Relaxed point defects in Bi2TeSe2 (R-3m)

Each is one defect in a periodic cell, named by the atoms that it adds and removes. Nearby atoms may have rearranged, and its site needn't be the most stable one. Unless it was free, the lattice is the bulk crystal's, which may come from another functional.

One Se vacancy (Bi20Se19Te10, charge +2), relaxed in r2SCAN+rVV10:
49
Lattice="8.4707 -7.3358 0 -2.1177 -6.1132 9.9585 -2.1177 -8.5585 -9.9585" pbc="T T T"
Bi -0.003 -9.793 -7.883
Bi 2.062 -13.488 -7.766
Se 2.112 -11.04 -6.364
Se 4.261 -14.705 -6.266
Se -2.12 -10.969 -6.328
Se -0.025 -7.359 -6.333
Se 2.101 -15.95 -3.628
Se 0.055 -12.225 -3.591
Se 4.283 -12.192 -3.615
Se 2.113 -8.564 -3.636
Se -0.001 -4.838 -3.614
Bi 2.15 -13.52 -2.153
Bi 4.256 -9.708 -2.208
Bi 0.03 -2.379 -2.171
Bi -2.121 -13.433 -2.107
Bi 2.108 -6.107 -2.123
Bi 4.075 -17.223 -2.012
Bi 6.373 -13.248 -2.027
Bi 0.152 -9.874 -2.032
Te 2.128 -18.333 -0.095
Te 2.093 -10.983 -0.102
Te 6.344 -11.03 -0.089
Te 0.012 -14.673 -0.032
Te 4.242 -14.66 0.014
Te -2.116 -11.003 0.023
Te 0.01 -7.32 0.022
Te 4.247 -7.338 -0.03
Te 2.135 -3.691 0.003
Bi 4.277 -19.572 2.12
Bi 2.131 -15.888 2.113
Bi -0.025 -12.259 2.13
Bi -2.101 -8.59 2.11
Bi 2.115 -8.576 2.121
Bi 0.018 -4.884 2.112
Bi 4.284 -12.292 2.21
Bi 6.363 -8.485 2.196
Se 4.238 -17.142 3.596
Se 2.118 -13.479 3.625
Se 6.36 -13.45 3.641
Se 0.009 -9.805 3.611
Se 4.23 -9.796 3.613
Se 2.096 -6.126 3.648
Se 4.268 -14.663 6.258
Se 2.091 -11.005 6.301
Se -0.004 -7.275 6.286
Se 6.333 -10.98 6.353
Bi 4.19 -12.26 7.774
Bi 2.047 -8.557 7.779
Te 6.341 -13.452 9.937

One Se vacancy (Bi20Se19Te10, charge -2), loosely relaxed in r2SCAN+rVV10:
49
Lattice="8.4707 -7.3358 0 -2.1177 -6.1132 9.9585 -2.1177 -8.5585 -9.9585" pbc="T T T"
Bi 2.208 -13.47 -7.827
Bi 0.047 -9.801 -7.84
Se 4.303 -14.712 -6.325
Se -2.135 -10.987 -6.308
Se 2.088 -10.995 -6.332
Se -0.043 -7.368 -6.319
Se -0.039 -12.146 -3.668
Se 2.083 -15.795 -3.618
Se 4.198 -12.204 -3.615
Se 2.199 -8.503 -3.616
Se 0.03 -4.893 -3.612
Bi 6.425 -14.508 -2.512
Bi 4.246 -16.901 -2.157
Bi 2.106 -13.311 -2.196
Bi 0.009 -9.587 -2.209
Bi 2.118 -6.046 -2.183
Bi -2.121 -13.365 -2.142
Bi 4.268 -9.868 -2.108
Bi -0.018 -2.542 -2.137
Te -0.06 -7.29 -0.054
Te -4.219 -14.669 -0.007
Te -0.007 -14.657 0.036
Te 4.227 -14.644 0.016
Te 6.363 -11.072 0.034
Te -2.109 -10.965 -0.019
Te 4.211 -7.329 0.041
Te 2.128 -3.684 0.036
Te 2.084 -18.348 0.059
Te 2.138 -11.013 0.086
Bi 6.37 -8.637 1.995
Bi 4.24 -19.582 2.09
Bi 2.15 -15.868 2.105
Bi -0.033 -12.206 2.12
Bi 4.198 -12.169 2.12
Bi -2.142 -8.54 2.134
Bi 2.094 -8.532 2.136
Bi -0.005 -4.87 2.197
Se 4.235 -17.126 3.625
Se 2.095 -13.445 3.621
Se -0.031 -9.787 3.63
Se 4.246 -9.75 3.608
Se 2.108 -6.134 3.645
Se 6.357 -13.474 3.651
Se 4.24 -14.684 6.379
Se 6.357 -10.958 6.374
Se 2.162 -10.943 6.356
Se -0.001 -7.323 6.384
Bi 4.271 -12.201 7.892
Bi 2.105 -8.502 7.87

One Se vacancy (Bi20Se19Te10, charge +1, atomic moments summing to 0.6 μB), relaxed in r2SCAN+rVV10:
49
Lattice="8.4707 -7.3358 0 -2.1177 -6.1132 9.9585 -2.1177 -8.5585 -9.9585" pbc="T T T"
Bi 0.004 -9.787 -7.864
Bi 2.118 -13.463 -7.801
Se 4.261 -14.725 -6.301
Se -2.118 -10.969 -6.317
Se 2.118 -11.023 -6.349
Se -0.023 -7.361 -6.331
Se 2.128 -15.919 -3.616
Se 0.03 -12.207 -3.593
Se 4.271 -12.218 -3.613
Se 2.096 -8.566 -3.613
Se -0.015 -4.874 -3.605
Bi 4.244 -9.743 -2.169
Bi 0.01 -2.413 -2.156
Bi 4.211 -17.13 -2.079
Bi 2.138 -13.483 -2.139
Bi -2.121 -13.437 -2.119
Bi 6.353 -13.408 -2.094
Bi 0.035 -9.811 -2.072
Bi 2.109 -6.111 -2.119
Te 2.155 -18.327 -0.082
Te 6.339 -11.069 -0.078
Te 2.061 -10.973 -0.083
Te 0.006 -14.673 -0.02
Te 4.234 -14.658 0.023
Te -2.118 -11.004 0.025
Te 0.002 -7.32 0.026
Te 4.252 -7.338 -0.024
Te 2.135 -3.683 0.007
Bi 4.26 -19.587 2.117
Bi 2.128 -15.897 2.116
Bi -0.013 -12.246 2.132
Bi -2.112 -8.574 2.122
Bi 2.12 -8.554 2.119
Bi 6.37 -8.549 2.139
Bi 0.024 -4.879 2.115
Bi 4.264 -12.26 2.172
Se 4.229 -17.151 3.604
Se 2.116 -13.479 3.623
Se 6.345 -13.443 3.634
Se 0.008 -9.795 3.617
Se 4.231 -9.784 3.613
Se 2.107 -6.122 3.635
Se 4.252 -14.668 6.289
Se 2.1 -10.999 6.313
Se -0.002 -7.294 6.305
Se 6.349 -10.96 6.354
Bi 4.21 -12.234 7.792
Bi 2.088 -8.554 7.8
Te 6.346 -13.459 9.94

One Se vacancy (Bi20Se19Te10, charge -1, atomic moments summing to 0.7 μB), relaxed in r2SCAN+rVV10:
49
Lattice="8.4707 -7.3358 0 -2.1177 -6.1132 9.9585 -2.1177 -8.5585 -9.9585" pbc="T T T"
Bi 2.22 -13.448 -7.851
Bi 0.022 -9.8 -7.852
Se 4.291 -14.714 -6.342
Se -2.122 -10.967 -6.298
Se 2.127 -11.004 -6.341
Se -0.033 -7.372 -6.338
Se 2.097 -15.861 -3.617
Se 4.29 -12.292 -3.587
Se -0.011 -12.118 -3.605
Se 2.137 -8.56 -3.582
Se -0.012 -4.931 -3.591
Bi 4.278 -17.011 -2.243
Bi 6.446 -13.765 -2.189
Bi -2.106 -13.372 -2.155
Bi -0.122 -9.535 -2.184
Bi 2.111 -13.387 -2.139
Bi 4.267 -9.854 -2.089
Bi 2.141 -6.107 -2.143
Bi -0.007 -2.463 -2.122
Te 2.126 -18.348 -0.021
Te -0.016 -14.671 -0.011
Te 4.236 -14.679 -0.007
Te 6.376 -11.07 0.007
Te -2.119 -10.974 -0.024
Te 2.089 -10.994 0.001
Te 4.224 -7.358 0.012
Te 0.003 -7.314 0.026
Te 2.118 -3.693 0.019
Bi 6.378 -8.63 2.037
Bi 4.245 -19.575 2.105
Bi 2.127 -15.897 2.102
Bi -0.034 -12.215 2.111
Bi 4.18 -12.217 2.063
Bi -2.129 -8.548 2.135
Bi 2.137 -8.55 2.17
Bi 0.02 -4.885 2.201
Se 4.214 -17.134 3.62
Se 2.086 -13.475 3.599
Se 6.335 -13.466 3.621
Se -0.026 -9.81 3.635
Se 4.236 -9.8 3.604
Se 2.131 -6.143 3.639
Se 2.124 -10.993 6.332
Se 6.337 -10.965 6.339
Se -0.004 -7.317 6.35
Se 4.235 -14.684 6.356
Bi 4.23 -12.221 7.849
Bi 2.102 -8.532 7.848
Te -2.111 -6.123 9.945

One Se vacancy (Bi20Se19Te10, charge -3, atomic moments summing to 0.7 μB), loosely relaxed in r2SCAN+rVV10:
49
Lattice="8.4707 -7.3358 0 -2.1177 -6.1132 9.9585 -2.1177 -8.5585 -9.9585" pbc="T T T"
Bi 2.128 -13.375 -7.825
Bi 0.05 -9.738 -7.781
Se 4.215 -14.565 -6.341
Se 2.098 -10.932 -6.325
Se 0.022 -7.264 -6.32
Se -2.115 -10.792 -6.113
Bi -2.129 -8.471 -4.126
Se 2.102 -15.822 -3.593
Se 0.025 -12.184 -3.564
Se 4.228 -12.148 -3.555
Se 2.152 -8.466 -3.597
Se -0.008 -4.866 -3.509
Bi 4.255 -17.033 -2.21
Bi -0.054 -9.662 -2.229
Bi 2.226 -13.329 -2.115
Bi 4.233 -9.836 -2.114
Bi 2.029 -6.028 -2.107
Bi -0.018 -2.528 -2.105
Bi -2.115 -13.385 -2.038
Te 4.234 -21.951 0.047
Te 4.31 -14.639 0.038
Te -2.089 -10.949 0.023
Te 2.074 -18.327 0.076
Te 0.004 -14.637 0.054
Te 2.173 -10.986 0.093
Te 6.368 -10.991 0.077
Te -0.031 -7.264 0.088
Te 4.235 -7.293 0.101
Te 2.079 -3.609 0.058
Bi 4.229 -19.522 2.099
Bi 2.233 -15.812 2.072
Bi 0.046 -12.151 2.121
Bi 4.23 -12.165 2.113
Bi 6.313 -8.611 2.091
Bi -2.114 -8.507 2.15
Bi 2.049 -8.459 2.089
Bi -0.019 -4.875 2.214
Se 2.134 -13.419 3.642
Se 0.01 -9.769 3.647
Se 4.258 -9.771 3.644
Se 4.232 -17.085 3.652
Se 6.371 -13.471 3.682
Se 2.092 -6.103 3.664
Se 4.226 -14.651 6.386
Se 6.329 -11.003 6.407
Se 2.119 -10.949 6.417
Se 0.016 -7.289 6.422
Bi 4.209 -12.228 7.929
Bi 2.107 -8.491 7.905

One Te vacancy (Bi20Se20Te9, charge +2), relaxed in r2SCAN+rVV10:
49
Lattice="8.4707 -7.3358 0 -2.1177 -6.1132 9.9585 -2.1177 -8.5585 -9.9585" pbc="T T T"
Bi 2.096 -13.477 -7.896
Bi -0.009 -9.78 -7.734
Se 4.176 -14.651 -6.285
Se -2.131 -11.044 -6.258
Se 2.01 -10.952 -6.35
Se 0.027 -7.317 -6.265
Se 2.116 -15.885 -3.592
Se -0.054 -12.257 -3.631
Se 4.195 -12.208 -3.623
Se -2.108 -8.502 -3.603
Se 2.102 -8.536 -3.582
Se 0.032 -4.812 -3.623
Bi -2.099 -13.433 -2.26
Bi 0.008 -2.464 -2.237
Bi 4.239 -17.129 -2.138
Bi 2.107 -13.467 -2.087
Bi 6.31 -13.409 -2.123
Bi 4.222 -9.791 -2.125
Bi -0.03 -9.75 -2.079
Bi 2.155 -6.137 -2.048
Te 2.155 -18.379 -0.017
Te -0.043 -14.692 -0.005
Te 4.245 -14.677 -0.002
Te -2.142 -11.073 -0.005
Te 2.119 -11.007 -0.004
Te 6.381 -10.943 -0.002
Te -0.008 -7.34 -0.005
Te 4.28 -7.323 -0.001
Te 2.081 -3.634 0.012
Bi 2.081 -15.877 2.041
Bi 4.269 -12.264 2.072
Bi 0.016 -12.223 2.119
Bi -2.074 -8.606 2.115
Bi 2.13 -8.548 2.078
Bi -0.001 -4.885 2.132
Bi 4.231 -19.551 2.231
Bi 6.336 -8.582 2.253
Se 4.206 -17.202 3.616
Se 2.136 -13.477 3.575
Se 6.346 -13.512 3.595
Se 0.043 -9.805 3.616
Se 4.29 -9.758 3.624
Se 2.121 -6.131 3.586
Se 4.211 -14.698 6.259
Se 2.227 -11.062 6.344
Se 6.368 -10.971 6.252
Se 0.062 -7.363 6.279
Bi 4.246 -12.236 7.727
Bi 2.141 -8.538 7.891

One Te vacancy (Bi20Se20Te9, charge -2), relaxed in r2SCAN+rVV10:
49
Lattice="8.4707 -7.3358 0 -2.1177 -6.1132 9.9585 -2.1177 -8.5585 -9.9585" pbc="T T T"
Bi 2.089 -13.362 -7.867
Bi -0.339 -9.579 -7.868
Bi 6.351 -13.799 -7.839
Se 2.047 -10.983 -6.429
Se -2.107 -11.024 -6.251
Se 4.206 -14.657 -6.245
Se 0.009 -7.324 -6.228
Se 2.11 -15.899 -3.601
Se 4.224 -12.207 -3.578
Se -2.101 -8.527 -3.576
Se 2.105 -8.545 -3.577
Se -0.072 -12.244 -3.535
Se 0.054 -4.805 -3.541
Bi 4.248 -17.082 -2.091
Bi -2.45 -13.665 -2.11
Bi 2.026 -13.456 -2.102
Bi 6.406 -13.348 -2.088
Bi -0.037 -9.843 -2.118
Bi 4.213 -9.754 -2.112
Bi 2.144 -6.048 -2.094
Te 2.156 -18.413 -0.027
Te -0.091 -14.674 -0.001
Te 4.239 -14.69 -0.037
Te -2.163 -11.085 -0.001
Te 2.12 -11.008 -0.003
Te 6.402 -10.929 -0.004
Te 0 -7.326 0.03
Te 4.328 -7.34 -0.006
Te 2.08 -3.603 0.019
Bi 2.091 -15.967 2.088
Bi 0.025 -12.261 2.106
Bi 4.276 -12.174 2.11
Bi -2.169 -8.666 2.081
Bi 2.21 -8.559 2.095
Bi 6.676 -8.354 2.106
Bi -0.01 -4.933 2.084
Se 4.184 -17.21 3.536
Se 4.308 -9.773 3.53
Se 2.133 -13.47 3.571
Se 6.339 -13.488 3.569
Se 0.015 -9.809 3.571
Se 2.128 -6.116 3.593
Se 4.228 -14.69 6.22
Se 6.344 -10.988 6.24
Se 0.033 -7.358 6.237
Se 2.196 -11.034 6.425
Bi -2.112 -8.209 7.835
Bi 4.575 -12.434 7.857
Bi 2.148 -8.649 7.863

One Te vacancy (Bi20Se20Te9, charge -1, atomic moments summing to 0.6 μB), relaxed in r2SCAN+rVV10:
49
Lattice="8.4707 -7.3358 0 -2.1177 -6.1132 9.9585 -2.1177 -8.5585 -9.9585" pbc="T T T"
Bi 2.092 -13.394 -7.873
Bi -0.25 -9.637 -7.865
Bi 6.346 -13.712 -7.847
Se 2.005 -10.963 -6.433
Se 4.213 -14.657 -6.267
Se -2.109 -11.021 -6.265
Se 0 -7.326 -6.256
Se 2.109 -15.896 -3.601
Se 4.217 -12.208 -3.598
Se 2.102 -8.551 -3.588
Se -2.101 -8.52 -3.586
Se -0.101 -12.265 -3.539
Se 0.048 -4.77 -3.538
Bi 4.249 -17.093 -2.107
Bi -2.356 -13.607 -2.119
Bi 2.049 -13.459 -2.102
Bi 6.376 -13.364 -2.091
Bi -0.042 -9.822 -2.108
Bi 4.212 -9.767 -2.12
Bi 2.15 -6.083 -2.088
Te 2.148 -18.387 -0.024
Te -0.066 -14.677 -0.004
Te 4.238 -14.684 -0.028
Te -2.153 -11.071 -0.005
Te 2.118 -11.009 -0.003
Te 6.391 -10.946 -0.002
Te 0 -7.327 0.02
Te 4.305 -7.338 -0.003
Te 2.09 -3.628 0.018
Bi 2.085 -15.935 2.09
Bi 0.025 -12.246 2.117
Bi 4.277 -12.189 2.105
Bi -2.144 -8.652 2.088
Bi 2.193 -8.56 2.098
Bi 6.614 -8.399 2.102
Bi -0.009 -4.921 2.102
Se 4.19 -17.241 3.532
Se 4.334 -9.753 3.529
Se 2.134 -13.464 3.583
Se 6.339 -13.495 3.578
Se 0.019 -9.807 3.592
Se 2.13 -6.12 3.593
Se 4.235 -14.689 6.25
Se 6.347 -10.993 6.258
Se 0.029 -7.36 6.261
Se 2.236 -11.054 6.423
Bi 4.461 -12.364 7.844
Bi -2.107 -8.316 7.838
Bi 2.15 -8.616 7.873

One Te vacancy (Bi20Se20Te9, charge -3, atomic moments summing to 0.7 μB), relaxed in r2SCAN+rVV10:
49
Lattice="8.4707 -7.3358 0 -2.1177 -6.1132 9.9585 -2.1177 -8.5585 -9.9585" pbc="T T T"
Bi 6.342 -13.82 -7.871
Bi 2.093 -13.364 -7.855
Bi -0.325 -9.572 -7.871
Se 2.047 -10.974 -6.438
Se 4.19 -14.636 -6.259
Se -2.103 -11.03 -6.263
Se 0.024 -7.29 -6.233
Se 2.118 -15.9 -3.591
Se 4.212 -12.212 -3.574
Se -2.101 -8.514 -3.583
Se 2.093 -8.527 -3.575
Se -0.077 -12.245 -3.528
Se 0.057 -4.796 -3.531
Bi 4.25 -17.086 -2.101
Bi -2.477 -13.681 -2.093
Bi 2.016 -13.446 -2.095
Bi 6.407 -13.34 -2.083
Bi -0.04 -9.831 -2.123
Bi 4.214 -9.761 -2.12
Bi 2.141 -6.04 -2.083
Te 2.162 -18.432 -0.031
Te -0.095 -14.679 -0.008
Te 4.245 -14.688 -0.037
Te -2.159 -11.102 0.002
Te 2.119 -11.008 -0.003
Te 6.4 -10.913 -0.009
Te -0.007 -7.328 0.029
Te 4.333 -7.336 0.003
Te 2.075 -3.581 0.024
Bi 2.095 -15.974 2.078
Bi 0.025 -12.254 2.116
Bi 4.278 -12.185 2.115
Bi -2.171 -8.675 2.075
Bi 2.221 -8.568 2.087
Bi 6.711 -8.336 2.088
Bi -0.011 -4.928 2.094
Se 4.181 -17.221 3.524
Se 4.316 -9.769 3.52
Se 2.145 -13.488 3.569
Se 6.339 -13.501 3.576
Se 0.027 -9.802 3.566
Se 2.119 -6.115 3.584
Se 4.214 -14.725 6.227
Se 6.34 -10.984 6.257
Se 0.048 -7.38 6.253
Se 2.192 -11.041 6.432
Bi 2.145 -8.648 7.85
Bi 4.554 -12.439 7.861
Bi -2.104 -8.191 7.865

One Bi vacancy (Bi19Se20Te10, charge -3), relaxed in r2SCAN+rVV10:
49
Lattice="8.4707 -7.3358 0 -2.1177 -6.1132 9.9585 -2.1177 -8.5585 -9.9585" pbc="T T T"
Bi 2.071 -13.478 -7.869
Bi 0.001 -9.753 -7.887
Se 4.194 -14.685 -6.386
Se -2.12 -10.978 -6.392
Se 2.085 -11.042 -6.383
Se 0.01 -7.324 -6.361
Se 2.136 -15.882 -3.606
Se -0.006 -12.2 -3.591
Se 4.217 -12.232 -3.605
Se 2.113 -8.559 -3.63
Se -2.133 -8.541 -3.631
Se -0.009 -4.895 -3.628
Bi 0.016 -2.393 -2.15
Bi 4.24 -17.116 -2.102
Bi 6.356 -13.472 -2.112
Bi -0.002 -9.806 -2.106
Bi 4.227 -9.785 -2.149
Bi 2.012 -6.15 -2.057
Bi 2.198 -13.517 -2.014
Bi -2.086 -13.322 -2.024
Te 2.105 -18.355 -0.013
Te 0.001 -14.693 -0.047
Te 4.272 -14.686 0.004
Te -2.104 -10.954 0.002
Te 2.115 -10.989 -0.041
Te 6.342 -11.007 -0.025
Te -0.041 -7.338 -0.028
Te 4.232 -7.337 -0.045
Te 2.112 -3.659 -0.041
Bi 4.235 -19.453 2.147
Bi 6.347 -8.555 2.076
Bi 2.216 -15.949 2.16
Bi 4.352 -12.299 2.169
Bi 0.049 -12.161 2.163
Bi 2.022 -8.65 2.171
Bi -0.097 -4.962 2.159
Se 4.205 -17.156 3.587
Se 2.161 -13.501 3.62
Se 6.36 -13.426 3.612
Se 0.049 -9.861 3.613
Se 4.24 -9.774 3.585
Se 2.068 -6.152 3.621
Se 4.241 -14.665 6.307
Se 2.146 -11.011 6.345
Se -0.012 -7.335 6.319
Se 6.37 -10.947 6.358
Bi 4.197 -12.2 7.817
Bi 2.067 -8.547 7.809
Te -2.113 -6.13 9.926

One interstitial Se atom (Bi20Se21Te10, charge -2), relaxed in r2SCAN+rVV10:
51
Lattice="8.4707 -7.3358 0 -2.1177 -6.1132 9.9585 -2.1177 -8.5585 -9.9585" pbc="T T T"
Te -2.103 -8.517 -9.857
Bi 2.089 -13.533 -7.853
Bi 0.124 -9.875 -7.852
Se 4.145 -14.828 -6.418
Se -2.119 -11.011 -6.363
Se 2.197 -11.044 -6.36
Se 0.19 -7.488 -6.428
Se 6.364 -13.454 -4.979
Se 2.181 -15.861 -3.605
Se -0.034 -12.24 -3.618
Se 2.043 -8.523 -3.601
Se 4.051 -12.078 -3.533
Se -2.13 -8.803 -3.488
Se 0.096 -4.736 -3.542
Bi 6.347 -13.4 -2.208
Bi -2.126 -13.475 -2.109
Bi 2.068 -13.421 -2.105
Bi -0.017 -9.849 -2.059
Bi 4.117 -9.689 -2.11
Bi 2.15 -6.034 -2.105
Bi 4.229 -17.222 -2.046
Bi 0.064 -2.375 -2.044
Te -0.071 -14.699 -0.057
Te 4.242 -14.653 -0.065
Te 6.345 -11.045 -0.105
Te 0.04 -7.296 -0.097
Te 2.161 -3.69 -0.064
Te 2.079 -18.386 0.095
Te -2.12 -11.028 0.063
Te 2.193 -10.983 0.052
Te 4.2 -7.315 0.061
Bi 6.295 -8.632 2.042
Bi -2.107 -8.46 2.045
Bi 2.139 -15.83 2.057
Bi 0.055 -12.262 2.101
Bi 4.252 -12.205 2.106
Bi 2.054 -8.55 2.128
Bi 0.001 -4.848 2.092
Bi 4.244 -19.614 2.206
Se 4.25 -16.878 3.487
Se 2.158 -13.439 3.616
Se 6.405 -13.417 3.607
Se -0.056 -9.82 3.6
Se 4.189 -9.806 3.605
Se 2.029 -6.123 3.633
Se 2.209 -10.999 6.325
Se 0.05 -7.315 6.349
Se 4.243 -14.668 6.361
Se 6.307 -11.041 6.35
Bi 2.186 -8.569 7.825
Bi 4.239 -12.274 7.863

One interstitial Se atom (Bi20Se21Te10, charge -1, atomic moments summing to 0.7 μB), relaxed in r2SCAN+rVV10:
51
Lattice="8.4707 -7.3358 0 -2.1177 -6.1132 9.9585 -2.1177 -8.5585 -9.9585" pbc="T T T"
Te -2.102 -8.503 -9.872
Bi 2.039 -13.524 -7.863
Bi 0.055 -9.852 -7.8
Se 4.074 -14.841 -6.47
Se 0.094 -7.395 -6.382
Se -2.125 -11.015 -6.336
Se 2.168 -11.049 -6.347
Se 6.361 -13.451 -4.982
Se 2.155 -15.886 -3.61
Se -0.009 -12.239 -3.623
Se 4.147 -12.172 -3.577
Se 2.074 -8.519 -3.615
Se -2.098 -8.805 -3.477
Se 0.168 -4.724 -3.491
Bi 4.185 -9.714 -2.161
Bi 2.073 -13.47 -2.111
Bi -2.125 -13.446 -2.122
Bi 6.415 -13.447 -2.146
Bi 0.024 -9.853 -2.063
Bi 2.199 -6.046 -2.097
Bi 4.218 -17.207 -2.047
Bi 0.056 -2.359 -2.038
Te 4.251 -14.664 -0.06
Te -0.065 -14.65 -0.051
Te 6.344 -11.061 -0.091
Te 0.062 -7.314 -0.054
Te 2.187 -11.031 0.048
Te 4.229 -7.351 0.03
Te 2.128 -3.658 -0.033
Te 2.062 -18.367 0.056
Te -2.128 -11.017 0.057
Bi 6.302 -8.648 2.035
Bi -2.094 -8.472 2.045
Bi 4.179 -19.569 2.141
Bi 2.098 -15.825 2.062
Bi 0.05 -12.212 2.109
Bi 4.249 -12.235 2.119
Bi 2.097 -8.577 2.125
Bi -0.005 -4.868 2.11
Se 4.22 -16.875 3.473
Se 2.133 -13.44 3.622
Se 6.396 -13.434 3.619
Se -0.029 -9.793 3.606
Se 4.213 -9.826 3.61
Se 2.047 -6.147 3.631
Se 4.247 -14.666 6.335
Se 2.192 -10.974 6.327
Se 6.315 -11.024 6.339
Se 0.027 -7.296 6.344
Bi 4.243 -12.254 7.848
Bi 2.145 -8.542 7.829

One interstitial Te atom (Bi20Se20Te11, charge -2), relaxed in r2SCAN+rVV10:
51
Lattice="8.4707 -7.3358 0 -2.1177 -6.1132 9.9585 -2.1177 -8.5585 -9.9585" pbc="T T T"
Te -2.109 -8.536 -9.871
Bi 2.06 -13.557 -7.841
Bi 0.114 -9.894 -7.825
Se 0.179 -7.435 -6.472
Se 4.172 -14.829 -6.447
Se 2.183 -11.063 -6.337
Se -2.137 -11.019 -6.349
Te 6.363 -13.455 -4.98
Se 2.175 -15.856 -3.603
Se -0.022 -12.25 -3.624
Se 2.058 -8.502 -3.622
Se 4.067 -12.131 -3.491
Se 0.071 -4.735 -3.514
Se -2.14 -8.849 -3.435
Bi -2.129 -13.465 -2.119
Bi 2.048 -13.439 -2.083
Bi 0.038 -9.86 -2.085
Bi 4.128 -9.674 -2.138
Bi 2.179 -6.01 -2.118
Bi 4.197 -17.246 -2.04
Bi 6.366 -13.428 -2.007
Bi 0.074 -2.371 -2.038
Te -0.11 -14.716 -0.056
Te 6.348 -11.031 -0.091
Te 0.094 -7.305 -0.096
Te 2.162 -3.687 -0.065
Te 4.221 -14.673 -0.047
Te -2.1 -11.008 0.042
Te 2.237 -10.964 0.048
Te 2.025 -18.372 0.097
Te 4.196 -7.324 0.062
Bi 4.225 -19.581 2.003
Bi 6.283 -8.639 2.038
Bi -2.078 -8.438 2.04
Bi 2.085 -15.819 2.086
Bi 0.078 -12.24 2.077
Bi 4.253 -12.211 2.115
Bi 0.008 -4.838 2.108
Bi 2.088 -8.563 2.165
Se 4.259 -16.831 3.441
Se 2.147 -13.427 3.621
Se 6.418 -13.41 3.609
Se -0.052 -9.825 3.601
Se 4.206 -9.824 3.626
Se 2.011 -6.129 3.664
Se 4.263 -14.66 6.349
Se 2.226 -10.995 6.292
Se 6.293 -11.047 6.345
Se 0.033 -7.298 6.331
Bi 4.232 -12.281 7.848
Bi 2.152 -8.559 7.789

One interstitial Te atom (Bi20Se20Te11, charge -1, atomic moments summing to 0.7 μB), relaxed in r2SCAN+rVV10:
51
Lattice="8.4707 -7.3358 0 -2.1177 -6.1132 9.9585 -2.1177 -8.5585 -9.9585" pbc="T T T"
Te -2.106 -8.526 -9.883
Bi 2.025 -13.537 -7.854
Bi 0.062 -9.885 -7.799
Se 4.104 -14.837 -6.494
Se 0.117 -7.397 -6.441
Se 2.16 -11.063 -6.329
Se -2.131 -11.017 -6.33
Te 6.359 -13.451 -4.982
Se 2.157 -15.881 -3.616
Se -0.006 -12.251 -3.631
Se 2.082 -8.505 -3.633
Se 4.126 -12.169 -3.52
Se 0.137 -4.728 -3.467
Se -2.104 -8.833 -3.449
Bi 4.178 -9.681 -2.161
Bi 4.2 -17.227 -2.053
Bi 2.051 -13.483 -2.093
Bi -2.122 -13.443 -2.129
Bi 0.061 -9.86 -2.094
Bi 2.215 -6.031 -2.107
Bi 6.404 -13.449 -1.973
Bi 0.072 -2.352 -2.043
Te 6.347 -11.042 -0.076
Te 0.095 -7.322 -0.056
Te -0.088 -14.66 -0.05
Te 4.229 -14.685 -0.042
Te -2.104 -10.997 0.038
Te 2.21 -11.019 0.048
Te 4.22 -7.344 0.044
Te 2.134 -3.668 -0.047
Te 2.03 -18.358 0.057
Bi 4.19 -19.567 1.97
Bi 6.285 -8.655 2.04
Bi -2.077 -8.453 2.05
Bi 2.062 -15.817 2.092
Bi 0.072 -12.198 2.091
Bi 4.246 -12.237 2.125
Bi 0 -4.858 2.119
Bi 2.109 -8.58 2.155
Se 4.226 -16.845 3.447
Se 2.13 -13.428 3.63
Se 6.405 -13.424 3.622
Se -0.033 -9.797 3.611
Se 4.216 -9.838 3.626
Se 2.034 -6.149 3.65
Se 4.254 -14.663 6.327
Se 2.205 -10.971 6.307
Se 6.306 -11.033 6.335
Se 0.023 -7.284 6.328
Bi 4.24 -12.264 7.838
Bi 2.132 -8.539 7.8

One interstitial Bi atom (Bi21Se20Te10, charge +5), relaxed in r2SCAN+rVV10:
51
Lattice="8.4707 -7.3358 0 -2.1177 -6.1132 9.9585 -2.1177 -8.5585 -9.9585" pbc="T T T"
Bi -0.089 -9.852 -7.905
Bi 6.366 -13.841 -7.672
Bi 1.974 -13.486 -7.439
Se -2.158 -11.015 -6.349
Se 4.212 -14.865 -6.223
Se 0.053 -7.448 -6.246
Se 1.862 -10.99 -6.045
Se -2.003 -8.545 -3.864
Se 0.126 -4.759 -3.803
Se 2.103 -15.845 -3.713
Se 4.267 -12.104 -3.652
Se 0.003 -12.236 -3.555
Se 2.172 -8.54 -3.61
Bi 4.303 -17.113 -2.713
Bi 6.489 -13.396 -2.401
Bi 2.17 -6.077 -2.195
Bi -2.136 -13.489 -2.112
Bi 2.164 -13.386 -2.111
Bi 0.068 -9.753 -2.126
Bi 4.268 -9.733 -2.069
Bi 0.013 -2.53 -2.09
Te 0.039 -14.637 0.049
Te 4.56 -14.244 -0.034
Te 6.265 -11.169 0.025
Te -2.054 -11.017 0.011
Te 2.103 -11.002 0.035
Te 8.453 -7.376 0.034
Te 0.076 -7.293 -0.038
Te 4.331 -7.12 -0.028
Te 1.743 -18.902 0.091
Te 2.159 -3.695 0.058
Bi 3.895 -16.989 0.479
Bi 6.311 -8.679 2.098
Bi 2.199 -8.513 2.094
Bi 0.013 -4.868 2.131
Bi -0.028 -12.153 2.237
Bi -1.771 -8.353 2.237
Bi 4.176 -12.175 2.35
Bi 1.66 -15.74 2.512
Se 4.234 -17.06 3.244
Se 6.406 -13.383 3.74
Se 0.186 -9.694 3.702
Se 4.213 -9.736 3.72
Se 1.969 -13.375 3.85
Se 1.948 -6.217 3.781
Se 6.446 -11.055 6.102
Se 4.278 -14.825 6.252
Se 2.179 -10.979 6.298
Se -0.006 -7.394 6.416
Bi 4.302 -12.344 7.57
Bi 2.127 -8.565 7.887
